Relaxed structures from a DFT study of the intrinsic stacking fault on (111) in a random zinc-blende CdTe0.833Se0.167 alloy

They can include metastable forms and reference structures, such as a clean host or a free molecule. Learned potentials proposed many of the starting structures, and made any amorphous part.

The alloy (Cd72Se12Te60), relaxed in r2SCAN:
144
Lattice="13.7571 -7.9426 0 0 15.8853 0 -2.2928 1.3238 22.4801" pbc="T T T"
Cd 6.848 6.648 0.449
Cd 2.163 6.676 0.42
Cd 4.489 10.671 0.416
Cd 9.205 -5.268 0.508
Cd 6.928 -1.326 0.495
Cd 11.591 -1.272 0.46
Cd -0.021 2.622 0.534
Cd 4.536 2.636 0.455
Cd 9.181 2.641 0.512
Cd 11.467 6.613 0.465
Cd 0.1 10.54 0.536
Cd 2.275 14.419 0.564
Se 0.041 10.606 3.241
Te 9.21 -5.279 3.335
Te 6.871 -1.297 3.328
Te 11.489 -1.308 3.317
Te 4.559 2.611 3.286
Te 9.22 2.621 3.344
Te 6.889 6.626 3.284
Te 11.526 6.568 3.298
Te 2.239 6.675 3.26
Te 4.502 10.657 3.257
Se 2.262 14.496 3.26
Te -0.007 2.605 3.357
Cd 4.437 -0.097 4.16
Cd 11.609 3.883 4.197
Cd 2.287 4.012 4.209
Cd 6.88 3.954 4.227
Cd 9.219 7.923 4.239
Cd 4.572 7.982 4.18
Cd -0.015 8.107 4.218
Cd 6.851 11.906 4.203
Cd 2.158 11.973 4.179
Cd 0.121 15.789 4.215
Cd 11.497 -3.95 4.379
Cd 9.188 -0.017 4.372
Te 6.928 -3.935 7.028
Te 4.588 -0.003 6.997
Te 11.499 3.906 7.05
Te 2.26 3.982 7.036
Te -0.082 7.939 7.049
Te 4.579 7.959 7.014
Te 2.22 11.942 7.02
Se 11.447 -3.938 7.058
Se 9.22 -0.035 7.06
Te 6.912 3.933 7.052
Te 9.217 7.989 7.063
Te -0.004 15.877 7.056
Cd 9.272 -2.589 7.895
Cd 6.995 1.212 7.89
Cd -0.104 5.242 7.934
Cd 4.574 13.22 7.94
Cd 11.502 -6.467 7.966
Cd 2.298 1.329 8.006
Cd 4.592 5.29 7.961
Cd 9.22 5.308 7.955
Cd 2.253 9.265 7.957
Cd 6.881 9.291 7.981
Cd 11.348 1.263 8.072
Cd -0.047 13.252 8.144
Te 9.215 -2.604 10.733
Te 6.94 1.288 10.733
Te 11.51 -6.632 10.818
Te 2.237 1.308 10.833
Se 11.466 1.336 10.757
Te -0.038 5.299 10.778
Te 4.595 5.295 10.783
Te 9.269 5.263 10.792
Te 2.233 9.311 10.784
Te 6.893 9.281 10.809
Se -0.057 13.215 10.818
Te 4.534 13.235 10.77
Cd -0.132 10.647 11.61
Cd 9.212 -5.257 11.735
Cd 6.869 -1.361 11.722
Cd 11.476 -1.178 11.694
Cd 4.612 2.603 11.671
Cd 9.28 2.573 11.682
Cd 2.273 6.636 11.702
Cd 6.938 6.591 11.696
Cd 2.153 14.477 11.664
Cd 11.565 6.582 11.802
Cd 4.569 10.591 11.758
Cd -0.022 2.69 11.895
Te 11.48 -1.358 14.524
Te 4.543 2.642 14.501
Te 9.228 2.681 14.516
Te 2.248 6.588 14.534
Te 6.927 6.62 14.518
Se 11.508 6.642 14.498
Te -0.05 10.647 14.458
Te 2.205 14.584 14.493
Te 9.232 -5.299 14.571
Te 6.904 -1.351 14.557
Se -0.047 2.618 14.578
Te 4.587 10.613 14.589
Cd 4.56 -0.025 15.419
Cd 2.163 3.884 15.421
Cd 6.868 3.951 15.432
Cd 4.581 7.913 15.441
Cd 9.308 7.878 15.395
Cd -0.111 15.937 15.405
Cd 11.569 -4.021 15.536
Cd 9.211 0.026 15.489
Cd 11.486 4.135 15.473
Cd -0.031 8.005 15.465
Cd 2.245 11.94 15.489
Cd 6.919 11.887 15.594
Se 11.439 -3.988 18.227
Te 4.599 -0.048 18.249
Te 9.206 7.994 18.232
Se 6.942 -3.975 18.272
Te 9.213 -0.052 18.313
Te 2.223 3.942 18.255
Te 6.887 3.976 18.261
Te 11.493 3.996 18.319
Te -0.06 7.931 18.296
Te 4.6 7.965 18.266
Te 2.293 11.951 18.321
Te -0.038 15.887 18.251
Cd 9.202 -2.781 19.115
Cd 6.902 9.376 19.136
Cd 11.481 -6.49 19.186
Cd 4.734 -2.731 19.162
Cd 2.29 1.277 19.221
Cd 6.891 1.304 19.187
Cd -0.149 5.225 19.156
Cd 4.551 5.285 19.184
Cd 9.178 5.341 19.233
Cd 2.268 9.259 19.19
Cd 11.448 1.352 19.372
Cd -0.004 13.279 19.398
Te 11.507 -6.643 22.024
Te 9.205 -2.627 21.965
Te 6.935 1.318 22.017
Te -0.06 5.315 21.991
Te 4.575 5.284 22.02
Te 2.225 9.303 22.018
Te 6.884 9.29 21.982
Te 4.588 13.225 22
Te 2.261 1.255 22.059
Se 11.464 1.394 22.065
Te 9.235 5.252 22.062
Se -0.046 13.223 22.09

The alloy (Cd72Se12Te60), relaxed in r2SCAN:
144
Lattice="13.7571 -7.9426 0 0 15.8853 0 0 -2.6476 22.4792" pbc="T T T"
Cd 11.61 -1.288 0.431
Cd 0.121 10.524 0.404
Cd 9.201 -5.267 0.521
Cd 6.913 -1.325 0.457
Cd 4.536 2.64 0.459
Cd 9.185 2.664 0.469
Cd 11.478 6.627 0.474
Cd 6.844 6.653 0.456
Cd 2.272 14.417 0.457
Cd 13.73 -5.334 0.567
Cd 2.164 6.667 0.564
Cd 4.488 10.668 0.555
Te 9.159 -5.263 3.346
Te 2.283 -1.382 3.301
Te 6.869 -1.353 3.287
Te 11.541 -1.354 3.284
Te 4.54 2.701 3.291
Te 9.184 2.65 3.299
Te 11.493 6.629 3.312
Se 2.289 6.656 3.261
Te 6.801 6.676 3.288
Te 0.089 10.525 3.251
Se 4.546 10.573 3.253
Te 13.753 -5.293 3.394
Cd 4.438 8.028 4.127
Cd 6.728 -4.051 4.171
Cd 4.571 0.019 4.193
Cd 9.208 -0.032 4.208
Cd 11.538 3.942 4.201
Cd 6.873 4.003 4.213
Cd 2.271 4.145 4.206
Cd 0.12 7.871 4.241
Cd 9.152 7.934 4.215
Cd 2.402 11.83 4.235
Cd 11.461 -3.961 4.395
Cd 0.032 -0.021 4.375
Te 6.879 -3.974 7.006
Te 4.548 0 7.023
Te 9.214 -0.044 7.037
Te 2.211 3.971 7.044
Te 6.877 3.984 7.04
Te 11.52 4.013 7.035
Te 4.511 7.976 6.984
Te 9.227 7.98 7.037
Se 13.744 -7.921 7.055
Se 11.506 -3.997 7.077
Te 0.024 7.884 7.078
Te 2.282 11.907 7.067
Cd 11.574 -6.559 7.89
Cd 9.281 -2.753 7.908
Cd 2.19 1.271 7.925
Cd 6.885 1.301 7.947
Cd 4.543 5.306 7.946
Cd 6.86 9.243 7.932
Cd 4.588 -2.645 8.012
Cd 11.501 1.348 7.968
Cd 9.192 5.315 7.975
Cd 0.03 13.386 7.979
Cd 13.644 -2.71 8.077
Cd 2.257 9.276 8.143
Te 11.512 -6.57 10.73
Te 9.227 -2.678 10.747
Te 4.526 -2.663 10.838
Te 2.254 1.33 10.77
Te 6.885 1.317 10.773
Te 11.553 1.298 10.802
Se 0.002 5.311 10.762
Te 4.525 5.347 10.775
Te 9.193 5.31 10.804
Se 2.237 9.245 10.818
Te 6.824 9.264 10.764
Te 0.041 13.225 10.827
Cd 2.161 6.678 11.613
Cd 9.161 -5.334 11.717
Cd 6.897 -1.367 11.683
Cd 11.572 -1.395 11.686
Cd 9.217 2.623 11.701
Cd 4.568 2.669 11.686
Cd 0.014 2.796 11.696
Cd 6.867 6.618 11.746
Cd 11.503 6.665 11.74
Cd 4.447 10.505 11.669
Cd 0.101 10.551 11.802
Cd 2.269 -1.276 11.892
Te 6.83 -1.336 14.512
Te 11.522 -1.292 14.52
Te 0.022 2.617 14.525
Te 4.549 2.617 14.52
Te 9.209 2.648 14.524
Te 2.243 6.672 14.46
Se 0.044 10.607 14.498
Te 4.501 10.606 14.497
Te 9.201 -5.328 14.553
Se 2.246 -1.355 14.575
Te 6.889 6.636 14.579
Te 11.526 6.621 14.575
Cd 6.859 -4.007 15.422
Cd 4.449 -0.081 15.419
Cd 9.159 -0.025 15.43
Cd 11.598 3.906 15.376
Cd 2.182 11.963 15.401
Cd 11.505 -3.948 15.489
Cd 0.111 -0.045 15.536
Cd 6.867 3.946 15.459
Cd 2.275 4.029 15.463
Cd 4.547 7.955 15.477
Cd 0.023 8.102 15.483
Cd 9.21 7.915 15.603
Se 13.739 -7.945 18.226
Te 11.489 4.031 18.212
Te 2.254 11.916 18.244
Te 6.898 -4.031 18.254
Te 11.505 -4.028 18.313
Te 4.502 -0.011 18.253
Te 9.174 0.003 18.258
Te 2.252 3.954 18.295
Te 6.875 4.01 18.285
Se 9.226 7.941 18.282
Te 0.03 7.96 18.328
Te 4.599 7.958 18.311
Cd 11.493 -6.757 19.114
Cd 9.19 5.405 19.144
Cd 4.589 -2.681 19.184
Cd 9.186 -2.667 19.192
Cd 2.137 1.264 19.198
Cd 6.839 1.321 19.173
Cd 11.465 1.382 19.209
Cd 7.015 9.174 19.186
Cd 0.008 13.374 19.156
Cd 4.546 5.293 19.258
Cd 0.001 5.299 19.357
Cd 2.318 9.294 19.367
Te 11.497 -6.619 21.964
Te 4.559 -2.692 22.018
Te 9.238 -2.653 22.022
Te 6.858 1.326 22.007
Te 11.535 1.303 22.033
Te 2.22 1.361 22.039
Se 0.033 5.321 22.049
Te 9.174 5.319 21.991
Te 6.855 9.234 22.028
Te 0.031 13.228 21.99
Te 4.488 5.343 22.093
Se 2.296 9.233 22.056

The alloy (Cd72Se12Te60), relaxed in r2SCAN:
144
Lattice="13.7571 -7.9426 0 0 15.8853 0 2.2928 1.3238 22.4799" pbc="T T T"
Cd 11.611 -1.262 0.432
Cd 11.465 6.622 0.447
Cd 0.117 10.514 0.426
Cd 2.286 14.403 0.439
Cd 13.765 -5.321 0.523
Cd 4.529 2.638 0.49
Cd 9.177 2.666 0.47
Cd 2.147 6.661 0.482
Cd 6.839 6.657 0.456
Cd 9.186 10.616 0.486
Cd 6.902 -1.326 0.602
Cd 4.488 10.665 0.56
Te 13.785 -5.295 3.346
Se 6.862 -1.358 3.289
Te 11.48 -1.291 3.281
Te 4.572 2.615 3.327
Te 9.156 2.622 3.297
Te 13.83 2.6 3.279
Te 2.272 6.632 3.331
Te 11.474 6.619 3.283
Te 6.841 6.683 3.289
Se 4.588 10.64 3.259
Te 9.104 10.648 3.308
Te 2.355 14.485 3.277
Cd 11.45 -3.958 4.213
Cd 4.692 -0.083 4.2
Cd 9.059 -0.089 4.157
Cd 11.503 3.939 4.199
Cd 6.868 4.008 4.208
Cd 13.812 7.902 4.232
Cd 9.175 7.972 4.223
Cd 4.549 8.114 4.172
Cd 2.406 11.827 4.246
Cd 6.737 11.987 4.157
Cd 13.756 -0.003 4.402
Cd 2.317 3.982 4.373
Te 11.519 -3.925 7.036
Te 4.575 -0.006 7.044
Te 9.184 -0.005 6.995
Te 11.512 3.928 7.031
Te 6.846 3.977 7.034
Te 4.498 7.938 7.018
Te 9.172 7.955 7.047
Te 6.805 11.942 7.006
Se 13.8 -0.028 7.079
Se 2.278 4.003 7.053
Te 13.808 7.985 7.058
Te 2.316 11.85 7.082
Cd 9.155 -2.667 7.938
Cd 13.867 -2.586 7.9
Cd 11.578 1.22 7.907
Cd 4.483 5.247 7.926
Cd 6.827 9.264 7.943
Cd 6.884 1.32 7.995
Cd 2.33 1.477 7.967
Cd 9.188 5.271 7.952
Cd 13.795 5.314 7.977
Cd 11.48 9.297 7.981
Cd 2.185 9.198 8.079
Cd 4.545 13.256 8.138
Te 13.804 -2.602 10.737
Te 11.522 1.289 10.745
Te 9.115 -2.652 10.769
Te 2.333 1.312 10.818
Te 6.819 1.305 10.824
Te 4.544 5.3 10.771
Te 9.181 5.286 10.776
Te 13.847 5.265 10.809
Se 2.295 9.278 10.764
Te 6.814 9.311 10.773
Te 11.482 9.279 10.81
Se 4.528 13.217 10.813
Cd 4.454 10.65 11.608
Cd 13.794 -5.253 11.742
Cd 6.736 -1.408 11.667
Cd 11.452 -1.366 11.719
Cd 9.189 2.599 11.676
Cd 13.865 2.572 11.689
Cd 6.86 6.635 11.686
Cd 11.511 6.591 11.707
Cd 2.305 6.765 11.703
Cd 9.154 10.586 11.748
Cd 2.395 14.526 11.8
Cd 4.563 2.69 11.887
Te 6.793 -1.303 14.495
Te 9.129 2.636 14.505
Te 13.816 2.68 14.523
Te 2.312 6.592 14.531
Te 6.841 6.585 14.519
Te 11.505 6.616 14.529
Te 4.541 10.649 14.456
Se 2.343 14.588 14.496
Te 13.815 -5.292 14.576
Te 11.493 -1.356 14.554
Se 4.539 2.617 14.571
Te 9.183 10.608 14.581
Cd 9.151 -0.033 15.419
Cd 4.48 0.054 15.412
Cd 6.747 3.885 15.412
Cd 11.452 3.944 15.442
Cd 13.893 7.878 15.378
Cd 13.792 0.025 15.496
Cd 2.401 3.926 15.531
Cd 9.16 7.915 15.453
Cd 4.57 8.006 15.456
Cd 6.844 11.933 15.479
Cd 2.319 12.08 15.47
Cd 11.501 -3.995 15.611
Te 6.807 3.944 18.245
Se 2.268 3.964 18.222
Te 13.784 7.999 18.213
Se 11.514 -3.965 18.291
Te 9.191 -0.057 18.251
Te 13.781 -0.053 18.32
Te 4.558 0.004 18.257
Te 11.462 3.965 18.273
Te 4.547 7.928 18.287
Te 9.167 7.974 18.278
Te 2.323 11.941 18.313
Te 6.897 11.937 18.312
Cd 13.785 -2.782 19.125
Cd 11.48 9.377 19.126
Cd 9.305 -2.724 19.206
Cd 6.896 1.283 19.215
Cd 11.463 1.299 19.229
Cd 2.304 1.457 19.159
Cd 4.44 5.225 19.153
Cd 9.128 5.291 19.183
Cd 13.755 5.348 19.208
Cd 6.845 9.268 19.246
Cd 2.286 9.279 19.324
Cd 4.61 13.261 19.369
Te 13.793 -2.636 21.975
Te 2.328 1.305 21.992
Te 4.541 5.325 21.989
Te 9.139 5.298 22.018
Te 13.825 5.261 22.033
Se 2.312 9.306 22.013
Te 11.459 9.289 21.97
Te 9.136 -2.646 22.051
Te 6.877 1.274 22.052
Te 11.495 1.305 22.062
Te 6.784 9.32 22.078
Se 4.583 13.188 22.057

The alloy (Cd72Se12Te60), relaxed in r2SCAN:
144
Lattice="13.7571 -7.9426 0 0 15.8853 0 0 -2.6476 22.4788" pbc="T T T"
Cd 13.738 -2.492 0.44
Cd 11.584 1.271 0.428
Cd 9.195 5.295 0.429
Cd 0.122 13.215 0.435
Cd 11.5 -6.594 0.547
Cd 9.188 -2.685 0.472
Cd 2.271 1.341 0.492
Cd 6.886 1.285 0.469
Cd 4.551 5.297 0.45
Cd 6.864 9.248 0.464
Cd 2.183 9.335 0.534
Cd 4.482 13.137 0.549
Se 4.542 -2.724 3.245
Se 2.279 9.321 3.237
Te 9.169 -2.671 3.31
Te 13.751 -2.581 3.287
Te 2.295 1.278 3.321
Te 6.861 1.27 3.297
Te 11.548 1.328 3.266
Te 4.539 5.324 3.286
Te 9.164 5.3 3.264
Te 6.798 9.291 3.29
Te 0.091 13.233 3.282
Te 11.488 -6.592 3.381
Cd 4.575 -0.195 4.148
Cd 6.762 -3.901 4.169
Cd 9.229 0.011 4.209
Cd 2.261 3.954 4.242
Cd 6.847 3.962 4.206
Cd 11.499 3.997 4.192
Cd 0.151 8.033 4.242
Cd 4.425 8.017 4.174
Cd 9.123 7.966 4.217
Cd 2.394 11.832 4.181
Cd 11.49 -3.923 4.378
Cd 0.01 -0.032 4.367
Te 6.895 -3.944 7.01
Te 4.549 -0.046 6.989
Te 9.227 -0.025 7.042
Te 6.865 3.972 7.036
Te 11.499 4.035 7.031
Te 4.507 7.969 7.028
Te 9.214 7.991 7.04
Te 2.286 11.905 7.03
Se 13.734 -7.93 7.051
Se 11.518 -3.986 7.064
Te 2.201 3.922 7.077
Te 0.032 7.914 7.08
Cd 11.572 -6.551 7.878
Cd 9.302 -2.734 7.908
Cd 2.198 1.217 7.932
Cd 6.871 1.281 7.929
Cd 6.854 9.268 7.93
Cd 4.583 -2.666 8.03
Cd 11.507 1.374 7.976
Cd 4.53 5.286 7.951
Cd 9.167 5.324 7.978
Cd 0.032 13.374 7.964
Cd 13.652 -2.694 8.061
Cd 2.259 9.296 8.16
Te 11.512 -6.57 10.719
Te 9.237 -2.678 10.747
Te 4.524 -2.672 10.849
Te 2.259 1.311 10.776
Te 6.877 1.31 10.758
Te 11.554 1.303 10.807
Se 0.004 5.316 10.75
Te 4.523 5.336 10.781
Te 9.183 5.309 10.804
Se 2.238 9.25 10.83
Te 6.827 9.27 10.766
Te 0.042 13.221 10.814
Cd 2.163 6.677 11.61
Cd 9.166 -5.333 11.72
Cd 6.901 -1.371 11.673
Cd 11.579 -1.392 11.687
Cd 9.207 2.618 11.692
Cd 4.567 2.659 11.695
Cd 0.018 2.797 11.677
Cd 6.859 6.622 11.747
Cd 11.502 6.663 11.723
Cd 4.451 10.499 11.684
Cd 0.1 10.555 11.81
Cd 2.264 -1.289 11.904
Te 6.836 -1.333 14.502
Te 11.527 -1.286 14.521
Te 0.021 2.62 14.509
Te 4.549 2.613 14.528
Te 9.206 2.648 14.515
Te 2.247 6.676 14.458
Se 0.046 10.615 14.504
Te 4.501 10.61 14.51
Te 9.204 -5.321 14.556
Se 2.244 -1.36 14.585
Te 6.884 6.64 14.582
Te 11.522 6.623 14.559
Cd 6.861 -3.998 15.423
Cd 4.455 -0.09 15.418
Cd 9.162 -0.022 15.431
Cd 11.592 3.911 15.368
Cd 2.183 11.962 15.422
Cd 11.511 -3.944 15.49
Cd 0.103 -0.041 15.522
Cd 6.87 3.947 15.457
Cd 2.271 4.031 15.455
Cd 4.545 7.96 15.489
Cd 0.029 8.108 15.481
Cd 9.21 7.918 15.596
Se 13.731 -7.945 18.212
Te 11.487 4.031 18.204
Te 6.896 -4.023 18.254
Te 11.514 -4.022 18.315
Te 4.515 -0.038 18.252
Te 9.179 -0.002 18.26
Te 2.244 3.952 18.286
Te 6.887 4.001 18.285
Se 9.224 7.943 18.276
Te 0.04 7.968 18.324
Te 4.593 7.963 18.321
Te 2.252 11.908 18.267
Cd 11.487 -6.752 19.106
Cd 9.195 5.409 19.142
Cd 0.002 13.379 19.147
Cd 4.585 -2.7 19.218
Cd 9.189 -2.674 19.192
Cd 2.15 1.25 19.151
Cd 6.841 1.312 19.17
Cd 11.471 1.382 19.196
Cd 4.551 5.283 19.222
Cd 7.015 9.183 19.174
Cd 0.004 5.317 19.357
Cd 2.314 9.291 19.402
Te 11.504 -6.616 21.953
Te 9.223 -2.661 22.017
Te 2.23 1.344 21.982
Te 6.865 1.309 22
Te 11.532 1.312 22.015
Se 0.047 5.347 22.047
Te 4.495 5.336 22.049
Te 9.2 5.328 21.986
Te 6.849 9.265 22.011
Te 0.001 13.236 21.977
Te 4.557 -2.718 22.053
Se 2.294 9.227 22.093

The alloy (Cd72Se12Te60), relaxed in r2SCAN:
144
Lattice="13.7571 -7.9426 0 0 15.8853 0 2.2928 1.3238 22.4792" pbc="T T T"
Cd 9.167 -2.677 0.437
Cd 9.194 5.289 0.435
Cd 0.124 13.201 0.412
Cd 13.763 -2.483 0.472
Cd 6.881 1.279 0.473
Cd 11.594 1.262 0.454
Cd 2.287 1.358 0.496
Cd 4.546 5.29 0.467
Cd 6.859 9.249 0.476
Cd 11.482 9.279 0.466
Cd 2.178 9.331 0.567
Cd 4.479 13.141 0.554
Te 9.122 -2.657 3.27
Te 13.803 -2.565 3.326
Te 2.326 1.312 3.327
Te 6.849 1.263 3.301
Te 11.561 1.306 3.297
Te 4.535 5.312 3.304
Te 9.168 5.294 3.271
Te 13.855 5.267 3.255
Se 2.266 9.315 3.274
Te 6.792 9.296 3.304
Te 11.457 9.274 3.288
Se 4.535 13.176 3.253
Cd 11.469 -3.929 4.2
Cd 4.572 -0.196 4.198
Cd 9.216 0.008 4.21
Cd 6.851 3.952 4.204
Cd 11.508 3.99 4.191
Cd 13.761 7.923 4.223
Cd 4.423 8.007 4.177
Cd 9.12 7.965 4.22
Cd 2.405 11.838 4.196
Cd 6.743 11.988 4.194
Cd 13.908 0.097 4.351
Cd 2.285 3.951 4.36
Te 11.527 -3.92 7.027
Te 4.556 -0.028 7.045
Te 9.224 0.016 7.043
Se 13.84 -0.005 7.041
Te 11.509 3.947 7.028
Se 2.267 3.987 7.045
Te 6.838 3.962 7.033
Te 4.473 7.912 7.028
Te 9.153 7.954 7.046
Te 2.319 11.854 7.047
Te 6.813 11.95 7.042
Te 13.784 7.991 7.054
Cd 9.171 -2.658 7.949
Cd 13.873 -2.564 7.875
Cd 11.629 1.243 7.908
Cd 4.47 5.222 7.931
Cd 6.803 9.258 7.935
Cd 6.876 1.302 7.982
Cd 2.314 1.464 7.967
Cd 9.175 5.269 7.953
Cd 13.802 5.319 7.966
Cd 11.459 9.303 7.981
Cd 2.196 9.218 8.093
Cd 4.535 13.244 8.154
Te 13.806 -2.592 10.716
Te 11.541 1.298 10.747
Te 9.125 -2.648 10.779
Te 2.332 1.311 10.818
Te 6.817 1.299 10.815
Te 4.546 5.292 10.775
Te 9.179 5.285 10.775
Te 13.852 5.269 10.799
Se 2.299 9.287 10.771
Te 6.81 9.305 10.77
Te 11.476 9.286 10.807
Se 4.526 13.215 10.825
Cd 4.461 10.649 11.62
Cd 13.794 -5.243 11.725
Cd 6.74 -1.409 11.668
Cd 11.462 -1.357 11.723
Cd 9.191 2.593 11.661
Cd 13.874 2.584 11.702
Cd 6.859 6.632 11.693
Cd 11.513 6.594 11.693
Cd 2.308 6.766 11.693
Cd 9.146 10.586 11.749
Cd 2.393 14.528 11.806
Cd 4.565 2.683 11.89
Te 6.794 -1.306 14.497
Te 9.126 2.633 14.492
Te 13.818 2.687 14.532
Te 2.312 6.59 14.521
Te 6.837 6.581 14.525
Te 11.501 6.621 14.516
Te 4.537 10.645 14.464
Se 2.338 14.585 14.501
Te 13.813 -5.292 14.561
Te 11.497 -1.35 14.558
Se 4.538 2.61 14.574
Te 9.177 10.608 14.584
Cd 4.478 0.046 15.413
Cd 9.15 -0.03 15.421
Cd 6.747 3.877 15.414
Cd 11.446 3.95 15.427
Cd 13.888 7.881 15.374
Cd 13.802 0.028 15.496
Cd 2.398 3.924 15.521
Cd 9.157 7.913 15.454
Cd 4.564 8.001 15.462
Cd 6.838 11.931 15.484
Cd 2.322 12.081 15.487
Cd 11.503 -3.996 15.598
Te 6.809 3.933 18.248
Se 2.267 3.968 18.212
Te 13.786 8.004 18.21
Se 11.524 -3.966 18.279
Te 9.193 -0.05 18.252
Te 4.55 -0.012 18.258
Te 13.807 -0.042 18.32
Te 11.465 3.977 18.256
Te 4.538 7.929 18.292
Te 9.169 7.97 18.281
Te 2.333 11.942 18.33
Te 6.887 11.931 18.316
Cd 13.788 -2.771 19.116
Cd 2.307 1.464 19.147
Cd 4.443 5.223 19.141
Cd 11.48 9.378 19.121
Cd 9.308 -2.732 19.165
Cd 6.879 1.27 19.213
Cd 11.482 1.308 19.191
Cd 9.128 5.286 19.178
Cd 13.759 5.351 19.199
Cd 6.843 9.258 19.24
Cd 2.297 9.292 19.365
Cd 4.613 13.258 19.403
Te 9.128 -2.656 22
Te 13.808 -2.623 21.962
Te 6.849 1.25 22.048
Te 2.315 1.32 21.975
Te 11.519 1.325 22.016
Te 4.524 5.32 21.973
Te 9.152 5.278 22.01
Te 13.819 5.271 22.018
Te 11.467 9.285 21.962
Se 2.345 9.319 22.057
Te 6.781 9.304 22.069
Se 4.594 13.186 22.094

The alloy (Cd72Se12Te60), relaxed in r2SCAN:
144
Lattice="13.7571 -7.9426 0 0 15.8853 0 -2.2928 1.3238 22.4803" pbc="T T T"
Cd 11.57 1.265 0.447
Cd 4.563 5.294 0.428
Cd -0.02 5.448 0.442
Cd 6.871 9.248 0.448
Cd 0.117 13.201 0.4
Cd 11.489 -6.59 0.513
Cd 9.189 -2.668 0.5
Cd 2.285 1.34 0.456
Cd 6.904 1.277 0.515
Cd 9.201 5.292 0.453
Cd 2.179 9.336 0.542
Cd 4.48 13.141 0.551
Se 2.271 9.323 3.245
Te 0.069 13.206 3.244
Se 4.533 13.169 3.248
Te 11.469 -6.586 3.341
Te 9.164 -2.634 3.343
Te 2.313 1.269 3.282
Te 6.89 1.261 3.347
Te 11.51 1.32 3.29
Te 4.561 5.316 3.262
Te 9.18 5.305 3.29
Te -0.008 5.355 3.286
Te 6.812 9.293 3.274
Cd 6.758 -3.902 4.147
Cd 4.435 8.012 4.129
Cd 4.58 -0.188 4.166
Cd 2.278 3.944 4.191
Cd 6.861 3.966 4.225
Cd 11.505 3.983 4.235
Cd 0.126 8.037 4.228
Cd 9.129 7.974 4.24
Cd 2.377 11.85 4.18
Cd 0.003 15.845 4.252
Cd 11.475 -3.936 4.364
Cd 9.234 0.014 4.367
Te 6.915 -3.913 6.985
Se 11.448 -3.937 7.05
Te 4.62 -0.03 7.008
Te 2.25 3.953 7.022
Te 4.55 7.955 6.977
Te 2.267 11.913 7.028
Se 9.236 -0.02 7.056
Te 6.911 3.937 7.055
Te 11.469 3.93 7.079
Te -0.053 7.919 7.061
Te 9.191 8.007 7.068
Te -0.033 15.884 7.086
Cd 9.268 -2.582 7.865
Cd 7.01 1.217 7.898
Cd -0.1 5.223 7.946
Cd 4.574 5.286 7.934
Cd 6.842 9.312 7.944
Cd 11.475 -6.455 7.986
Cd 2.311 1.3 7.986
Cd 9.194 5.335 7.987
Cd 2.262 9.252 8.002
Cd 4.589 13.209 7.993
Cd 11.372 1.267 8.053
Cd -0.025 13.235 8.11
Te 9.211 -2.601 10.708
Te 6.945 1.294 10.74
Se 11.471 1.339 10.744
Te 11.497 -6.628 10.832
Te 2.238 1.302 10.819
Te -0.04 5.291 10.786
Te 4.586 5.294 10.761
Te 9.257 5.274 10.816
Te 2.232 9.306 10.818
Te 6.879 9.288 10.779
Se -0.052 13.212 10.795
Te 4.538 13.237 10.81
Cd -0.137 10.653 11.613
Cd 9.192 -5.249 11.725
Cd 6.883 -1.354 11.731
Cd 11.47 -1.176 11.681
Cd 4.607 2.605 11.661
Cd 9.288 2.575 11.681
Cd 2.273 6.624 11.711
Cd 6.915 6.604 11.691
Cd 2.144 14.478 11.67
Cd 11.575 6.578 11.794
Cd 4.574 10.585 11.776
Cd -0.019 2.679 11.894
Te 11.482 -1.352 14.511
Te 4.543 2.637 14.491
Te 9.237 2.683 14.516
Te 2.254 6.579 14.542
Te 6.914 6.622 14.513
Se 11.516 6.641 14.493
Te -0.046 10.649 14.459
Te 2.206 14.582 14.499
Te 9.224 -5.292 14.56
Te 6.917 -1.349 14.565
Se -0.045 2.61 14.578
Te 4.595 10.604 14.605
Cd 4.566 -0.029 15.413
Cd 2.164 3.874 15.423
Cd 6.868 3.948 15.418
Cd 9.306 7.878 15.361
Cd -0.109 15.933 15.421
Cd 11.569 -4.016 15.515
Cd 9.221 0.032 15.498
Cd 11.492 4.138 15.481
Cd 4.576 7.908 15.471
Cd -0.026 8.004 15.456
Cd 2.253 11.935 15.488
Cd 6.92 -3.995 15.607
Se 11.434 -3.971 18.207
Te 4.603 -0.053 18.246
Te 6.882 3.969 18.249
Te 9.196 8 18.197
Se 6.931 -3.97 18.286
Te 9.222 -0.042 18.322
Te 2.222 3.935 18.256
Te 11.502 4.002 18.325
Te -0.055 7.933 18.288
Te 4.588 7.965 18.297
Te 2.305 11.94 18.321
Te -0.038 15.884 18.266
Cd 11.465 -6.476 19.142
Cd 9.194 -2.773 19.108
Cd -0.147 5.227 19.141
Cd 6.902 9.375 19.132
Cd 4.725 -2.725 19.185
Cd 2.299 1.272 19.221
Cd 6.89 1.301 19.187
Cd 4.551 5.275 19.183
Cd 9.17 5.351 19.193
Cd 2.254 9.26 19.222
Cd 11.465 1.355 19.371
Cd 0.024 13.264 19.395
Te 9.202 -2.633 21.955
Te 6.928 1.312 22.014
Te -0.063 5.321 21.972
Te 4.586 5.266 22.015
Te 9.228 5.271 22.011
Te 2.2 9.311 22.049
Te 6.904 9.286 21.974
Te 11.467 9.263 21.969
Te 4.564 13.245 22.023
Te 2.287 1.254 22.055
Se 11.504 1.381 22.062
Se 0.008 13.195 22.085
